Relaxed surfaces of Pt3Te8 (R-3)

Miller indices refer to the conventional cell with roughly a = 9.5 Å, c = 10.9 Å. A slab's termination, or an adsorbate's site, needn't be the most stable one. Unless it was free, the lattice is the bulk crystal's, which may come from another functional.

A (10-11) slab with C added as an adsorbate (1 C, 12 Pt and 32 Te atoms), relaxed in RPBE with the first 31 atoms held:
45
Lattice="9.3074 0 0 0 9.6158 0 0 0 27.6278" pbc="T T F"
Te 7.334 2.931 6.59
Te 1.038 1.99 6.753
Te 5.615 6.623 6.798
Te 2.991 7.73 6.799
Pt 5.073 4.108 7.506
Te 2.537 4.644 7.772
Te 4.301 1.6 8.104
Te 7.758 9.558 8.346
Te 9.01 6.081 8.4
Pt 6.813 2.324 9.251
Pt 1.894 2.392 9.27
Pt 2.126 7.136 9.296
Pt 6.675 7.239 9.316
Te 0.845 9.564 10.024
Te 8.985 3.68 10.111
Te 5.598 4.811 10.137
Te 4.392 8.289 10.231
Te 6.538 1.219 11.704
Te 3.061 2.458 11.732
Te 1.834 6.011 11.716
Te 7.831 7.232 11.843
Pt 8.877 0.009 12.539
Pt 4.143 4.799 12.588
Te 5.19 7.191 13.285
Te 0.652 2.35 13.396
Te 6.483 3.589 13.424
Te 1.879 8.413 13.412
Te 8.628 6.135 14.897
Te 4.035 1.128 15.017
Te 7.422 9.613 14.991
Te 2.868 4.859 15.103
Pt 1.623 7.248 15.812
Pt 6.401 7.24 15.8
Pt 1.815 2.387 15.887
Pt 6.02 2.523 16.007
Te 5.258 5.038 16.768
Te 4.065 8.248 16.793
Te 8.632 3.009 17.143
Te 1.219 0.031 17.193
C 5.077 2.114 17.791
Pt 8.132 0.519 18.006
Te 3.086 2.694 18.28
Te 0.895 6.494 18.304
Te 7.587 7.573 18.39
Te 5.972 1.11 19.342

A (10-11) slab with C added as an adsorbate (1 C, 12 Pt and 32 Te atoms), relaxed in RPBE with the first 31 atoms held:
45
Lattice="9.3074 0 0 0 9.6158 0 0 0 27.6278" pbc="T T F"
Te 7.334 2.931 6.59
Te 1.038 1.99 6.753
Te 5.615 6.623 6.798
Te 2.991 7.73 6.799
Pt 5.073 4.108 7.506
Te 2.537 4.644 7.772
Te 4.301 1.6 8.104
Te 7.758 9.558 8.346
Te 9.01 6.081 8.4
Pt 6.813 2.324 9.251
Pt 1.894 2.392 9.27
Pt 2.126 7.136 9.296
Pt 6.675 7.239 9.316
Te 0.845 9.564 10.024
Te 8.985 3.68 10.111
Te 5.598 4.811 10.137
Te 4.392 8.289 10.231
Te 6.538 1.219 11.704
Te 3.061 2.458 11.732
Te 1.834 6.011 11.716
Te 7.831 7.232 11.843
Pt 8.877 0.009 12.539
Pt 4.143 4.799 12.588
Te 5.19 7.191 13.285
Te 0.652 2.35 13.396
Te 6.483 3.589 13.424
Te 1.879 8.413 13.412
Te 8.628 6.135 14.897
Te 4.035 1.128 15.017
Te 7.422 9.613 14.991
Te 2.868 4.859 15.103
Pt 6.286 2.399 15.796
Pt 1.87 2.476 15.854
Pt 6.384 7.13 15.882
Pt 1.565 7.229 15.857
Te 8.818 3.149 16.966
C 3.914 5.078 17.041
Te 6.034 4.704 17.124
Te 1.339 0.084 17.176
Te 3.964 7.359 17.173
Pt 8.116 0.682 17.623
Te 2.786 3.602 18.2
Te 0.654 6.51 18.332
Te 5.701 1.585 18.354
Te 7.461 7.869 18.37

A (3-1-24) slab (18 Pt and 48 Te atoms), relaxed in r2SCAN+rVV10 with the first 25 atoms held:
66
Lattice="6.5151 0 0 -0.4765 20.822 0 0 0 26.536" pbc="T T F"
Te 0.247 6.983 11.199
Te 3.312 12.157 11.269
Te 3.23 8.362 11.485
Pt 2.305 16.287 11.61
Te 1.856 3.39 11.734
Te 4.839 4.768 12.021
Te 1.297 20.416 11.951
Te 4.966 1.108 12.52
Pt 5.681 8.968 12.627
Pt 5.443 19.379 12.627
Te -0.118 16.828 12.734
Te 0.009 13.168 13.233
Te 3.073 18.342 13.303
Te 2.991 14.547 13.52
Pt 2.543 1.649 13.644
Te 1.618 9.574 13.769
Te 1.536 5.779 13.986
Te 4.601 10.953 14.055
Te 4.728 7.293 14.554
Pt 5.681 4.742 14.661
Pt 5.443 15.153 14.661
Te 0.12 2.191 14.769
Te 3.312 3.705 15.337
Te -0.23 19.353 15.267
Te 2.753 20.731 15.554
Te 0.352 15.507 7.359
Te 0.155 4.897 7.548
Te 3.476 17.373 7.497
Te 2.105 12.002 7.727
Te 1.689 8.316 7.811
Te 4.896 13.398 7.945
Te 4.76 2.905 8.441
Te 5.021 9.685 8.415
Pt 2.436 4.029 8.452
Pt 5.909 7.211 8.536
Pt 5.816 17.417 8.774
Te 3.464 6.325 8.905
Te 1.481 1.694 9.325
Pt 2.578 10.169 9.61
Te 1.74 18.034 9.621
Te 1.527 14.188 9.806
Te 4.904 19.576 9.968
Te 0.081 10.639 10.602
Pt 5.671 13.209 10.598
Te 4.734 15.747 10.575
Pt 6.021 2.832 10.738
Te 1.415 15.871 15.612
Pt 2.254 7.846 15.661
Te 4.424 17.221 15.963
Te 1.476 12.09 16.162
Pt 5.591 0.459 16.602
Pt 5.626 11.047 16.585
Te 4.685 13.539 16.822
Te 6.08 5.016 17.322
Pt 4.777 7.291 17.293
Te 0.33 8.833 17.342
Te 3.581 9.662 17.502
Pt 2.24 14.201 17.586
Te 2.467 6.008 17.679
Te 4.097 2.319 17.783
Te 0.983 0.399 18.504
Pt 5.522 17.1 18.56
Te 1.421 18.123 18.592
Te -0.092 14.617 18.806
Te 4.703 19.636 18.862
Te 3.177 15.979 19.33

A (3-1-24) slab (18 Pt and 48 Te atoms), relaxed in r2SCAN+rVV10 with the first 24 atoms held:
66
Lattice="6.5151 0 0 -0.4765 20.822 0 0 0 26.3417" pbc="T T F"
Te 3.468 2.177 11.074
Pt 2.543 10.102 11.199
Te 1.618 18.027 11.323
Te 1.536 14.231 11.54
Te 4.601 19.405 11.61
Te 4.728 15.745 12.109
Pt 5.92 2.783 12.216
Pt 5.681 13.194 12.216
Te 0.12 10.643 12.323
Te 0.247 6.983 12.822
Te 3.312 12.157 12.892
Te 3.23 8.362 13.109
Pt 2.305 16.287 13.233
Te 1.856 3.39 13.358
Te 4.839 4.768 13.644
Te 1.297 20.416 13.574
Te 4.966 1.108 14.143
Pt 5.681 8.968 14.25
Pt 5.443 19.379 14.25
Te -0.118 16.828 14.358
Te 0.009 13.168 14.856
Te 3.073 18.342 14.926
Te 2.991 14.547 15.143
Pt 2.543 1.649 15.267
Te 2.636 5.674 7.183
Te 5.174 6.686 7.436
Te 1.873 1.719 7.529
Te 5.197 3.2 7.989
Te -0.309 19.022 8.02
Pt 6.071 0.756 8.369
Pt 2.088 18.186 8.502
Te 3.944 16.361 8.595
Te 0.851 15.822 8.795
Te 3.157 20.611 8.774
Pt 2.786 3.802 9.112
Te 2.349 12.002 9.26
Te 1.349 8.263 9.37
Te 4.489 9.15 9.531
Pt 0.1 10.591 9.564
Te 5.348 12.865 9.566
Te 0.28 4.355 10.117
Pt 5.734 6.828 10.137
Pt 5.745 17.425 10.26
Te 3.46 5.746 10.897
Te 0.513 0.725 10.954
Te 1.691 9.601 15.273
Te 1.633 5.933 15.511
Te 4.662 11.044 15.539
Pt 5.344 15.129 16.196
Pt 5.871 4.859 16.297
Te 4.845 7.37 16.313
Te 0.625 2.53 16.947
Te 5.863 19.559 16.917
Pt 5.075 1.009 17.022
Te 3.807 3.357 17.085
Pt 2.356 7.914 17.235
Te 2.255 20.657 17.28
Te 3.952 17.063 17.399
Pt 5.644 11.025 18.09
Te 1.57 12.028 18.077
Te 0.679 15.087 18.135
Te -0.005 8.583 18.389
Te 4.824 13.538 18.448
Te 3.313 9.882 18.912
Te -0.103 5.096 18.978
Te 2.464 6.045 19.167

A (01-12) slab (18 Pt and 48 Te atoms), relaxed in r2SCAN+rVV10:
66
Lattice="6.5151 0 0 0 18.7615 0 0 0 27.8068" pbc="T T F"
Te 1.255 1.703 7.337
Te 0.685 10.433 7.502
Te 4.417 1.886 7.71
Te 0.293 4.775 8.166
Te 3.752 11.563 8.24
Pt 2.68 3.724 8.336
Te 0.437 14.092 8.389
Te 1.858 8.223 9.018
Te 3.803 15.313 9.31
Te 2.035 17.531 9.308
Pt 6.346 2.383 9.514
Pt 6.151 6.956 9.531
Pt 6.152 11.751 9.55
Te 3.755 5.811 9.56
Pt 6.173 16.399 9.569
Te 5.252 0.029 10.271
Te 5.147 9.352 10.37
Te 2.172 11.766 10.586
Te 2.187 2.465 10.828
Te 5.113 3.51 11.556
Pt 2.749 9.356 11.591
Te 5.081 12.924 11.647
Pt 2.786 18.744 11.645
Te 0.521 5.802 11.845
Te 0.512 15.154 11.862
Te 3.372 6.955 12.614
Te 3.419 16.337 12.627
Te 0.301 9.358 12.783
Te 0.321 18.756 12.806
Te 1.756 3.613 13.735
Te 1.737 13.024 13.773
Pt 5.909 2.35 13.886
Pt 5.92 7.036 13.903
Pt 5.93 11.721 13.92
Pt 5.92 16.416 13.903
Te 3.586 1.048 14.034
Te 3.568 10.458 14.071
Te 5.023 4.714 15.024
Te 5.003 14.076 15.001
Te 1.952 7.116 15.193
Te 1.905 16.496 15.18
Te 4.812 17.679 15.945
Te 4.803 8.269 15.962
Te 0.243 1.147 16.16
Pt 2.575 4.715 16.216
Pt 2.538 14.089 16.162
Te 0.211 10.561 16.251
Te 3.137 11.606 16.979
Te 3.152 2.305 17.221
Te 0.177 4.72 17.437
Te 0.072 14.042 17.536
Te 1.569 8.261 18.247
Pt 5.666 16.433 18.238
Pt 5.687 2.32 18.257
Pt 5.688 7.115 18.276
Pt 5.494 11.689 18.292
Te 3.289 15.302 18.499
Te 1.521 17.52 18.497
Te 3.466 5.848 18.788
Te 4.887 18.74 19.418
Pt 2.644 10.347 19.471
Te 1.572 2.509 19.567
Te 5.031 9.296 19.641
Te 0.907 12.185 20.097
Te 4.638 3.638 20.305
Te 4.069 12.368 20.47

A (0001) slab (9 Pt and 24 Te atoms), relaxed in r2SCAN+rVV10:
33
Lattice="9.3808 0 0 4.6904 8.124 0 0 0 23.8722" pbc="T T F"
Te 2.327 0.134 7.392
Te 8.101 1.948 7.392
Te 3.643 6.042 7.392
Te 9.381 5.416 7.712
Te 4.69 2.708 8.509
Pt 7.069 4.041 8.509
Pt 11.727 4.102 8.509
Pt 9.346 8.105 8.509
Te 7.106 0.051 9.387
Te 1.182 1.945 9.387
Te 5.784 6.128 9.387
Te 8.228 3.448 10.884
Te 11.661 5.401 10.884
Te 8.253 7.398 10.884
Te 4.69 2.708 11.471
Pt 2.345 1.354 11.936
Pt 7.036 1.354 11.936
Pt 4.69 5.416 11.936
Te 0 0 12.401
Te 10.508 3.434 12.988
Te 7.1 5.431 12.988
Te 10.534 7.384 12.988
Te 3.509 0.763 14.485
Te 6.966 2.657 14.485
Te 3.597 4.704 14.485
Te 0 0 15.363
Pt 9.416 2.727 15.363
Pt 7.034 6.73 15.363
Pt 11.692 6.791 15.363
Te 9.381 5.416 16.16
Te 5.97 0.76 16.48
Te 2.364 2.574 16.48
Te 5.738 4.79 16.48

A (11-20) slab (9 Pt and 24 Te atoms), relaxed in r2SCAN+rVV10 with the first 11 atoms held:
33
Lattice="6.5151 0 0 -0.4765 9.0312 0 0 0 27.2134" pbc="T T F"
Te 5.442 3.268 11.82
Pt 3.019 4.516 11.82
Te 0.596 5.764 11.82
Te 2.25 2.099 12.938
Te 5.077 8.921 12.997
Te 2.094 8.065 14.114
Pt -0.119 2.258 14.166
Te 3.706 5.482 14.217
Pt -0.357 6.773 14.166
Te 0.723 4.626 15.334
Te 4.026 2.417 15.393
Te 0.857 1.056 7.204
Te 5.022 7.889 7.228
Pt 2.636 8.881 7.651
Te 1.777 6.428 8.077
Te 5.603 4.436 8.172
Te 2.428 3.509 9.428
Pt 0.017 2.292 9.5
Pt 6.042 6.744 9.498
Te 4.089 1.173 9.62
Te 0.886 0.026 10.666
Te 3.692 6.849 10.688
Te 5.268 7.866 16.439
Pt 3.287 0.003 16.492
Te 0.843 1.177 16.478
Te 5.466 4.458 17.826
Te 2.211 6.647 17.829
Pt -0.215 6.867 18.693
Pt 6.369 2.158 18.791
Te 3.905 1.167 18.888
Te 2.173 3.399 19.223
Te 4.199 7.342 20.13
Te 0.61 0.021 20.211
